Relaxed structures: Im-3m Cr(110) on R-3 ZnTiO3(10-14)

3 cells of Cr(110) on 1 of ZnTiO3(10-14), with [1-11] along [1-210]; the film is strained by +3.1% and −0.8% in the plane and −1.2% along its normal. The learned potential PET-MAD placed the film on the substrate, for up to three pairs of terminations. DFT then relaxed up to 6 Å on each side of the interface, with the rest of the substrate held and the rest of the film rigid, and the same atoms of each slab alone.

The interface (36 Cr, 42 O, 14 Ti and 14 Zn atoms), relaxed in r2SCAN+rVV10:
106
Lattice="5.0694 0 0 0 7.4494 0 0 0 44.8" pbc="T T F"
O 3.491 0.071 7.242
O 0.749 1.161 7.928
O 4.36 4.83 7.929
Ti 4.823 6.61 8.196
Zn 4.944 2.859 8.397
Ti 2.383 0.662 8.54
O 1.576 6.26 8.746
Zn 2.591 4.574 8.785
O 3.098 2.454 8.935
O 3.993 7.142 9.734
O 0.966 3.591 9.899
O 1.784 0.894 10.603
O 3.354 4.522 10.713
Ti 2.495 2.582 10.905
Zn 2.507 6.346 11.023
Zn 5.03 0.449 11.288
Ti 5.05 4.131 11.402
O 4.189 2.239 11.623
O 0.696 5.835 11.696
O 1.531 3.185 12.414
O 3.517 6.996 12.613
O 4.369 4.363 13.33
O 0.852 0.5 13.363
Ti 0 6.076 13.64
Zn 0 2.292 13.715
Zn 2.535 3.907 14.03
Ti 2.535 0.123 14.105
O 3.235 1.836 14.415
O 1.682 5.699 14.382
O 4.087 6.652 15.132
O 0.982 2.996 15.329
O 1.834 0.363 16.045
O 3.387 3.949 16.079
Ti 2.535 2.076 16.356
Zn 2.535 5.742 16.43
Zn 0 7.356 16.745
Ti 0 3.573 16.82
O 4.217 1.7 17.097
O 0.7 5.286 17.131
O 1.552 2.653 17.847
O 3.517 6.446 18.044
O 4.369 3.813 18.76
O 0.852 7.399 18.794
Zn 0 1.742 19.146
Ti 0 5.526 19.071
Zn 2.535 3.357 19.461
Ti 2.535 7.023 19.535
O 3.235 1.286 19.846
O 1.682 5.15 19.812
O 4.093 6.107 20.557
O 0.94 2.452 20.781
O 1.788 7.272 21.443
O 3.338 3.405 21.487
Ti 2.467 1.53 21.789
Zn 2.382 5.146 21.789
Zn 5.01 6.895 22.141
Ti 4.979 2.962 22.27
O 4.131 1.17 22.505
O 0.607 4.681 22.647
O 1.544 2.071 23.343
O 3.237 5.878 23.404
O 0.508 6.905 24.11
O 4.231 3.199 24.169
Ti 4.664 5.029 24.352
Zn 0.275 1.382 24.882
Ti 2.153 6.384 24.891
Zn 2.571 2.625 25.08
O 1.066 4.956 25.656
O 2.918 0.342 25.958
O 3.655 5.319 25.998
Cr 1.695 1.212 27.23
Cr 4.294 1.199 27.245
Cr 1.046 3.591 27.172
Cr 0.162 6.025 27.224
Cr 3.541 3.707 27.325
Cr 2.694 6.285 27.401
Cr 0.095 2.423 29.332
Cr 2.617 2.425 29.334
Cr 0.937 7.403 29.331
Cr 1.781 4.924 29.355
Cr 4.331 4.908 29.365
Cr 3.484 7.41 29.368
Cr 1.775 1.191 31.424
Cr 4.311 1.196 31.426
Cr 0.928 3.672 31.427
Cr 3.462 3.668 31.426
Cr 0.086 6.16 31.433
Cr 2.619 6.155 31.432
Cr 0.081 2.433 33.508
Cr 2.615 2.433 33.508
Cr 1.77 4.916 33.508
Cr 4.305 4.916 33.508
Cr 0.926 7.399 33.508
Cr 3.46 7.399 33.508
Cr 1.77 1.191 35.568
Cr 4.305 1.191 35.568
Cr 0.926 3.674 35.568
Cr 3.46 3.674 35.568
Cr 0.081 6.157 35.568
Cr 2.615 6.157 35.568
Cr 0.081 2.433 37.629
Cr 2.615 2.433 37.629
Cr 1.77 4.916 37.629
Cr 4.305 4.916 37.629
Cr 0.926 7.399 37.629
Cr 3.46 7.399 37.629

The slab of R-3 ZnTiO3(10-14) alone (42 O, 14 Ti and 14 Zn atoms), relaxed in r2SCAN+rVV10:
70
Lattice="5.0694 0 0 0 7.4494 0 0 0 32" pbc="T T F"
O 3.491 0.071 6.657
O 0.749 1.161 7.342
O 4.36 4.83 7.343
Ti 4.823 6.61 7.611
Zn 4.944 2.859 7.811
Ti 2.383 0.662 7.954
Zn 2.591 4.574 8.199
O 1.576 6.26 8.16
O 3.098 2.454 8.349
O 3.993 7.142 9.148
O 0.966 3.591 9.314
O 1.784 0.894 10.018
O 3.354 4.522 10.127
Ti 2.495 2.582 10.32
Zn 2.507 6.346 10.438
Zn 5.03 0.449 10.702
Ti 5.05 4.131 10.817
O 4.189 2.239 11.037
O 0.696 5.835 11.111
O 1.531 3.185 11.828
O 3.517 6.996 12.028
O 4.369 4.363 12.744
O 0.852 0.5 12.778
Zn 0 2.292 13.129
Ti 0 6.076 13.055
Zn 2.535 3.907 13.444
Ti 2.535 0.123 13.519
O 3.235 1.836 13.83
O 1.682 5.699 13.796
O 4.087 6.652 14.546
O 0.982 2.996 14.743
O 1.834 0.363 15.459
O 3.387 3.949 15.493
Ti 2.535 2.076 15.77
Zn 2.535 5.742 15.845
Ti 0 3.573 16.234
Zn 0 7.356 16.16
O 4.217 1.7 16.512
O 0.7 5.286 16.545
O 1.552 2.653 17.262
O 3.517 6.446 17.458
O 4.369 3.813 18.175
O 0.852 7.399 18.208
Ti 0 5.526 18.486
Zn 0 1.742 18.56
Zn 2.535 3.357 18.875
Ti 2.535 7.023 18.95
O 1.682 5.15 19.227
O 3.235 1.286 19.261
O 4.081 6.09 19.962
O 1.005 2.464 20.183
O 1.839 7.259 20.893
O 3.414 3.407 20.967
Ti 2.55 1.516 21.189
Zn 2.564 5.195 21.297
Zn 0.021 6.75 21.561
Ti 0.033 3.064 21.69
O 4.249 1.126 21.875
O 0.744 4.758 21.994
O 1.569 2.054 22.692
O 3.601 5.95 22.854
O 4.498 3.194 23.654
Zn 5.013 1.079 23.811
O 0.948 6.832 23.837
Ti 0.149 4.989 24.054
Zn 2.656 2.788 24.198
Ti 2.776 6.483 24.394
O 3.242 0.811 24.653
O 1.78 4.478 24.664
O 4.099 5.57 25.348

The strained slab of Im-3m Cr(110) alone (36 Cr atoms), relaxed in r2SCAN+rVV10:
36
Lattice="5.0694 0 0 0 7.4494 0 0 0 24" pbc="T T F"
Cr 1.693 1.198 6.848
Cr 4.227 1.198 6.848
Cr 0.848 3.682 6.848
Cr 3.382 3.682 6.848
Cr 0.003 6.165 6.848
Cr 2.538 6.165 6.848
Cr 0.003 2.44 8.909
Cr 2.538 2.44 8.909
Cr 1.693 4.923 8.909
Cr 4.227 4.923 8.909
Cr 0.848 7.406 8.909
Cr 3.382 7.406 8.909
Cr 1.693 1.198 10.97
Cr 4.227 1.198 10.97
Cr 0.848 3.682 10.97
Cr 3.382 3.682 10.97
Cr 0.003 6.165 10.97
Cr 2.538 6.165 10.97
Cr 0.003 2.44 13.03
Cr 2.538 2.44 13.03
Cr 1.693 4.923 13.03
Cr 4.227 4.923 13.03
Cr 0.848 7.406 13.03
Cr 3.382 7.406 13.03
Cr 1.693 1.198 15.091
Cr 4.227 1.198 15.091
Cr 0.848 3.682 15.091
Cr 3.382 3.682 15.091
Cr 0.003 6.165 15.091
Cr 2.538 6.165 15.091
Cr 0.003 2.44 17.152
Cr 2.538 2.44 17.152
Cr 1.693 4.923 17.152
Cr 4.227 4.923 17.152
Cr 0.848 7.406 17.152
Cr 3.382 7.406 17.152
